Relaxed structures from a DFT study of AlCpI adsorbed on Al/Ni-terminated NiAl(110)

They can include metastable forms and reference structures, such as a clean host or a free molecule. Learned potentials proposed many of the starting structures, and made any amorphous part.

A slab (Al33C5H5INi32), relaxed in rev-vdW-DF2 with the first 32 atoms held:
76
Lattice="9.9787 0 0 -3.3262 9.408 0 0 0 25" pbc="T T F"
Ni 0 0 6
Al 2.495 0 6
Ni 4.989 0 6
Al 7.484 0 6
Al -0.832 2.352 6
Ni 1.663 2.352 6
Al 4.158 2.352 6
Ni 6.652 2.352 6
Ni -1.663 4.704 6
Al 0.832 4.704 6
Ni 3.326 4.704 6
Al 5.821 4.704 6
Al -2.495 7.056 6
Ni 0 7.056 6
Al 2.495 7.056 6
Ni 4.989 7.056 6
Al 0.832 1.176 8.037
Ni 3.326 1.176 8.037
Al 5.821 1.176 8.037
Ni 8.316 1.176 8.037
Ni 0 3.528 8.037
Al 2.495 3.528 8.037
Ni 4.989 3.528 8.037
Al 7.484 3.528 8.037
Al -0.832 5.88 8.037
Ni 1.663 5.88 8.037
Al 4.158 5.88 8.037
Ni 6.653 5.88 8.037
Ni -1.663 8.232 8.037
Al 0.832 8.232 8.037
Ni 3.326 8.232 8.037
Al 5.821 8.232 8.037
Al -0.827 2.348 10.039
Ni 6.675 2.346 10.033
Ni -1.65 4.684 10.032
Ni 3.323 4.703 10.036
Al 5.813 4.71 10.047
Ni 4.989 7.06 10.036
Ni 4.997 0.003 10.064
Al 7.496 0.003 10.065
Ni 1.67 2.346 10.06
Al 4.163 2.347 10.069
Al 0.834 4.693 10.062
Ni -0.001 7.049 10.063
Al 2.507 7.048 10.06
Al -2.489 7.053 10.068
Ni -3.318 9.403 10.061
Al -0.813 9.395 10.059
Al 0.852 1.162 12.048
Ni 3.359 1.185 12.022
Ni 4.977 3.545 11.983
Ni 1.666 5.853 11.988
Ni 6.632 5.886 11.982
Ni -1.661 8.197 12.021
Ni 3.352 8.238 11.989
Al 5.862 1.193 12.143
Ni 8.353 1.211 12.059
Ni -0.018 3.485 12.052
Al 7.416 3.577 12.088
Al -0.834 5.837 12.141
Al 0.918 8.171 12.117
Al 2.498 3.54 12.157
Al 4.152 5.884 12.182
Al 5.81 8.226 12.158
Al 9.111 2.392 13.998
I -0.655 9.274 14.319
H 7.182 3.968 15.626
H 7.034 1.275 15.778
C 8.019 3.29 15.771
C -0.587 3.66 15.848
H -0.19 4.669 15.764
C 7.941 1.87 15.854
H 9.546 0.312 16.023
C 9.265 1.361 15.974
H 1.27 2.413 16.017
C 0.185 2.471 15.971

A slab (Al33C5H5INi32), relaxed in rev-vdW-DF2 with the first 32 atoms held:
76
Lattice="9.9787 0 0 -3.3262 9.408 0 0 0 25" pbc="T T F"
Ni 0 0 6
Al 2.495 0 6
Ni 4.989 0 6
Al 7.484 0 6
Al -0.832 2.352 6
Ni 1.663 2.352 6
Al 4.158 2.352 6
Ni 6.652 2.352 6
Ni -1.663 4.704 6
Al 0.832 4.704 6
Ni 3.326 4.704 6
Al 5.821 4.704 6
Al -2.495 7.056 6
Ni 0 7.056 6
Al 2.495 7.056 6
Ni 4.989 7.056 6
Al 0.832 1.176 8.037
Ni 3.326 1.176 8.037
Al 5.821 1.176 8.037
Ni 8.316 1.176 8.037
Ni 0 3.528 8.037
Al 2.495 3.528 8.037
Ni 4.989 3.528 8.037
Al 7.484 3.528 8.037
Al -0.832 5.88 8.037
Ni 1.663 5.88 8.037
Al 4.158 5.88 8.037
Ni 6.653 5.88 8.037
Ni -1.663 8.232 8.037
Al 0.832 8.232 8.037
Ni 3.326 8.232 8.037
Al 5.821 8.232 8.037
Ni -0.001 0.004 10.036
Ni -1.641 4.698 10.033
Al 0.836 4.701 10.038
Ni 0.013 7.037 10.033
Ni 4.985 7.055 10.036
Al 7.476 7.062 10.047
Ni 1.671 2.348 10.061
Al 4.176 2.339 10.059
Al -0.82 2.354 10.064
Ni 6.659 2.355 10.064
Ni 3.333 4.698 10.061
Al 5.825 4.699 10.068
Al 2.497 7.045 10.064
Al -0.826 9.405 10.068
Ni 1.662 9.401 10.064
Al 4.17 9.4 10.06
Ni 3.327 1.141 12.021
Ni 8.34 1.182 11.989
Al 2.514 3.514 12.049
Ni 5.022 3.538 12.022
Ni 6.64 5.897 11.982
Ni -1.684 8.238 11.982
Ni 3.329 8.206 11.989
Al 5.906 1.115 12.117
Al 7.524 3.545 12.142
Ni 0.036 3.562 12.056
Ni 1.644 5.835 12.055
Al -0.901 5.929 12.088
Al 0.829 8.189 12.142
Al 0.82 1.17 12.157
Al 4.16 5.892 12.158
Al 5.815 8.236 12.182
Al 0.789 4.738 13.998
I 4.329 2.223 14.318
H -1.17 6.287 15.619
H 8.679 3.591 15.752
C -0.398 4.193 15.841
C -0.329 5.613 15.768
H 1.43 7.006 15.786
C 1.04 5.994 15.859
H 1.216 2.645 16.013
C 0.929 3.692 15.969
C 1.82 4.808 15.981
H 2.904 4.758 16.037

A slab (Al33C5H5INi32), relaxed in rev-vdW-DF2 with the first 32 atoms held:
76
Lattice="9.9787 0 0 -3.3262 9.408 0 0 0 25" pbc="T T F"
Ni 0 0 6
Al 2.495 0 6
Ni 4.989 0 6
Al 7.484 0 6
Al -0.832 2.352 6
Ni 1.663 2.352 6
Al 4.158 2.352 6
Ni 6.652 2.352 6
Ni -1.663 4.704 6
Al 0.832 4.704 6
Ni 3.326 4.704 6
Al 5.821 4.704 6
Al -2.495 7.056 6
Ni 0 7.056 6
Al 2.495 7.056 6
Ni 4.989 7.056 6
Al 0.832 1.176 8.037
Ni 3.326 1.176 8.037
Al 5.821 1.176 8.037
Ni 8.316 1.176 8.037
Ni 0 3.528 8.037
Al 2.495 3.528 8.037
Ni 4.989 3.528 8.037
Al 7.484 3.528 8.037
Al -0.832 5.88 8.037
Ni 1.663 5.88 8.037
Al 4.158 5.88 8.037
Ni 6.653 5.88 8.037
Ni -1.663 8.232 8.037
Al 0.832 8.232 8.037
Ni 3.326 8.232 8.037
Al 5.821 8.232 8.037
Ni 4.993 0 10.036
Ni 9.965 0.019 10.033
Ni 1.64 2.358 10.033
Al 9.142 2.355 10.038
Ni 0.001 7.052 10.036
Al -0.824 9.402 10.047
Al 7.482 0.011 10.064
Al 4.153 2.356 10.068
Ni 6.646 2.358 10.061
Al 0.82 4.702 10.064
Ni 3.32 4.701 10.064
Al 5.802 4.717 10.059
Ni 8.307 4.708 10.061
Al 2.483 7.064 10.06
Ni 4.99 7.063 10.064
Al 7.478 7.059 10.068
Ni 3.339 1.159 11.982
Ni 4.956 3.518 12.021
Al 7.464 3.542 12.048
Ni 1.638 5.874 11.989
Ni 6.65 5.914 12.022
Ni -1.643 8.226 11.983
Ni 3.324 8.258 11.989
Al 0.9 1.127 12.088
Ni 8.335 1.221 12.055
Ni -0.036 3.494 12.056
Al 2.455 3.511 12.142
Al 4.072 5.941 12.117
Al 5.823 8.275 12.142
Al 5.818 1.163 12.157
Al -0.821 5.886 12.158
Al 0.838 8.228 12.182
Al -0.789 2.321 13.998
I 5.641 4.825 14.318
H 1.299 0.959 15.625
C 9.047 1.029 15.845
C 0.394 1.544 15.771
H 1.156 3.654 15.781
H 5.436 9.391 15.761
C 0.319 2.964 15.856
H 7.067 2.069 16.012
C 8.152 2.128 15.969
C -1.052 3.328 15.976
H -1.443 4.34 16.027

A slab (Al33C5H5INi32), relaxed in rev-vdW-DF2 with the first 32 atoms held:
76
Lattice="9.9787 0 0 -3.3262 9.408 0 0 0 25" pbc="T T F"
Ni 0 0 6
Al 2.495 0 6
Ni 4.989 0 6
Al 7.484 0 6
Al -0.832 2.352 6
Ni 1.663 2.352 6
Al 4.158 2.352 6
Ni 6.652 2.352 6
Ni -1.663 4.704 6
Al 0.832 4.704 6
Ni 3.326 4.704 6
Al 5.821 4.704 6
Al -2.495 7.056 6
Ni 0 7.056 6
Al 2.495 7.056 6
Ni 4.989 7.056 6
Al 0.832 1.176 8.037
Ni 3.326 1.176 8.037
Al 5.821 1.176 8.037
Ni 8.316 1.176 8.037
Ni 0 3.528 8.037
Al 2.495 3.528 8.037
Ni 4.989 3.528 8.037
Al 7.484 3.528 8.037
Al -0.832 5.88 8.037
Ni 1.663 5.88 8.037
Al 4.158 5.88 8.037
Ni 6.653 5.88 8.037
Ni -1.663 8.232 8.037
Al 0.832 8.232 8.037
Ni 3.326 8.232 8.037
Al 5.821 8.232 8.037
Ni 4.994 0.001 10.036
Ni 9.966 0.019 10.033
Ni 1.641 2.358 10.033
Al 9.143 2.355 10.039
Ni 0.001 7.052 10.036
Al -0.823 9.402 10.047
Al 7.482 0.011 10.064
Al 4.153 2.357 10.068
Ni 6.646 2.358 10.061
Al 0.82 4.702 10.064
Ni 3.32 4.701 10.064
Al 5.803 4.717 10.059
Ni 8.308 4.708 10.061
Al 2.483 7.065 10.06
Ni 4.99 7.063 10.064
Al 7.479 7.059 10.068
Ni 3.339 1.159 11.983
Ni 4.957 3.519 12.022
Al 7.464 3.542 12.049
Ni 1.638 5.874 11.989
Ni 6.651 5.915 12.021
Ni -1.642 8.226 11.982
Ni 3.324 8.258 11.989
Al 0.901 1.127 12.088
Ni 8.335 1.221 12.055
Ni -0.036 3.494 12.056
Al 2.455 3.511 12.142
Al 4.072 5.941 12.117
Al 5.824 8.275 12.142
Al 5.819 1.164 12.158
Al -0.82 5.886 12.157
Al 0.838 8.228 12.182
Al -0.789 2.318 13.998
I 5.649 4.834 14.318
H 1.162 0.762 15.622
H 8.537 0.053 15.784
C 0.323 1.438 15.769
C 0.397 2.858 15.843
H 1.301 3.456 15.756
C 8.931 1.063 15.858
H 7.071 2.306 16.034
C 8.156 2.252 15.979
C -0.927 3.364 15.969
H -1.211 4.413 16.013

A slab (Al33C5H5INi32), relaxed in rev-vdW-DF2 with the first 32 atoms held:
76
Lattice="9.9787 0 0 -3.3262 9.408 0 0 0 25" pbc="T T F"
Ni 0 0 6
Al 2.495 0 6
Ni 4.989 0 6
Al 7.484 0 6
Al -0.832 2.352 6
Ni 1.663 2.352 6
Al 4.158 2.352 6
Ni 6.652 2.352 6
Ni -1.663 4.704 6
Al 0.832 4.704 6
Ni 3.326 4.704 6
Al 5.821 4.704 6
Al -2.495 7.056 6
Ni 0 7.056 6
Al 2.495 7.056 6
Ni 4.989 7.056 6
Al 0.832 1.176 8.037
Ni 3.326 1.176 8.037
Al 5.821 1.176 8.037
Ni 8.316 1.176 8.037
Ni 0 3.528 8.037
Al 2.495 3.528 8.037
Ni 4.989 3.528 8.037
Al 7.484 3.528 8.037
Al -0.832 5.88 8.037
Ni 1.663 5.88 8.037
Al 4.158 5.88 8.037
Ni 6.653 5.88 8.037
Ni -1.663 8.232 8.037
Al 0.832 8.232 8.037
Ni 3.326 8.232 8.037
Al 5.821 8.232 8.037
Ni -0.001 0.013 10.04
Ni 1.653 2.346 10.021
Al 0.827 4.703 10.048
Ni 8.296 4.732 10.044
Ni 5.021 7.049 10.043
Al -2.481 7.077 10.046
Ni 0.011 7.06 10.04
Al -0.833 9.406 10.047
Ni 1.66 9.398 10.021
Al 4.157 9.405 10.048
Al 4.159 2.356 10.088
Ni 6.638 2.351 10.069
Al 9.14 2.361 10.051
Ni 3.328 4.691 10.07
Al 5.804 4.683 10.087
Al 2.504 7.053 10.051
Ni 3.296 1.135 11.974
Ni 8.308 1.176 11.981
Ni 0.001 3.532 11.978
Ni 1.662 5.874 11.981
Ni 6.677 5.917 12.006
Ni 3.328 8.237 11.977
Ni -1.647 8.257 11.989
Al 5.815 1.135 12.137
Al 2.455 3.51 12.136
Ni 4.965 3.498 12.106
Al 7.52 3.53 12.116
Al 4.145 5.917 12.113
Al 0.819 1.192 12.165
Al -0.816 5.876 12.155
Al 0.848 8.227 12.165
Al 5.809 8.247 12.154
Al 6.538 5.751 14.252
I 4.984 3.556 14.856
H -1.232 8.84 14.87
C -1.819 8.038 15.314
H 6.123 8.942 15.428
H -0.325 6.39 15.492
C -1.343 6.752 15.631
C 6.782 8.091 15.597
C 7.556 5.977 16.131
C 6.373 6.831 16.108
H 7.625 5.003 16.613
H 5.413 6.598 16.568

A slab (Al33C5H5INi32), relaxed in rev-vdW-DF2 with the first 32 atoms held:
76
Lattice="9.9787 0 0 -3.3262 9.408 0 0 0 25" pbc="T T F"
Ni 0 0 6
Al 2.495 0 6
Ni 4.989 0 6
Al 7.484 0 6
Al -0.832 2.352 6
Ni 1.663 2.352 6
Al 4.158 2.352 6
Ni 6.652 2.352 6
Ni -1.663 4.704 6
Al 0.832 4.704 6
Ni 3.326 4.704 6
Al 5.821 4.704 6
Al -2.495 7.056 6
Ni 0 7.056 6
Al 2.495 7.056 6
Ni 4.989 7.056 6
Al 0.832 1.176 8.037
Ni 3.326 1.176 8.037
Al 5.821 1.176 8.037
Ni 8.316 1.176 8.037
Ni 0 3.528 8.037
Al 2.495 3.528 8.037
Ni 4.989 3.528 8.037
Al 7.484 3.528 8.037
Al -0.832 5.88 8.037
Ni 1.663 5.88 8.037
Al 4.158 5.88 8.037
Ni 6.653 5.88 8.037
Ni -1.663 8.232 8.037
Al 0.832 8.232 8.037
Ni 3.326 8.232 8.037
Al 5.821 8.232 8.037
Ni 4.996 0.005 10.023
Al 4.15 2.357 10.037
Al 9.138 2.356 10.037
Ni 3.307 4.713 10.022
Ni -0.006 7.049 10.025
Ni 4.98 7.074 10.028
Al 7.474 7.058 10.031
Al 7.482 0.011 10.082
Ni 9.965 0.014 10.06
Ni 1.644 2.355 10.073
Ni 6.66 2.356 10.054
Al 0.82 4.706 10.075
Al 5.8 4.718 10.055
Ni 8.312 4.695 10.05
Al 2.487 7.062 10.063
Al -0.824 9.405 10.068
Ni 3.358 1.229 11.975
Ni -0.076 3.49 12.035
Ni 4.938 3.531 11.962
Ni 1.648 5.897 11.995
Ni 6.634 5.926 11.963
Ni -1.698 8.177 11.955
Ni 3.304 8.238 11.994
Al 0.883 1.128 12.129
Ni 8.34 1.258 12.055
Al 7.396 3.59 12.146
Al 0.819 8.239 12.136
Al 5.825 1.18 12.152
Al 2.459 3.57 12.153
Al -0.836 5.876 12.159
Al 4.14 5.895 12.158
Al 5.782 8.255 12.171
Al -0.804 2.307 14.069
H 5.592 3.792 14.825
I 1.577 1.092 14.957
C 6.539 3.422 15.215
H 7.805 5.257 15.218
C 7.7 4.192 15.416
H 6.132 1.243 15.478
C 6.818 2.084 15.561
C 8.733 3.339 15.898
C 8.163 1.999 15.991
H -0.295 3.655 16.324
H 8.641 1.141 16.46
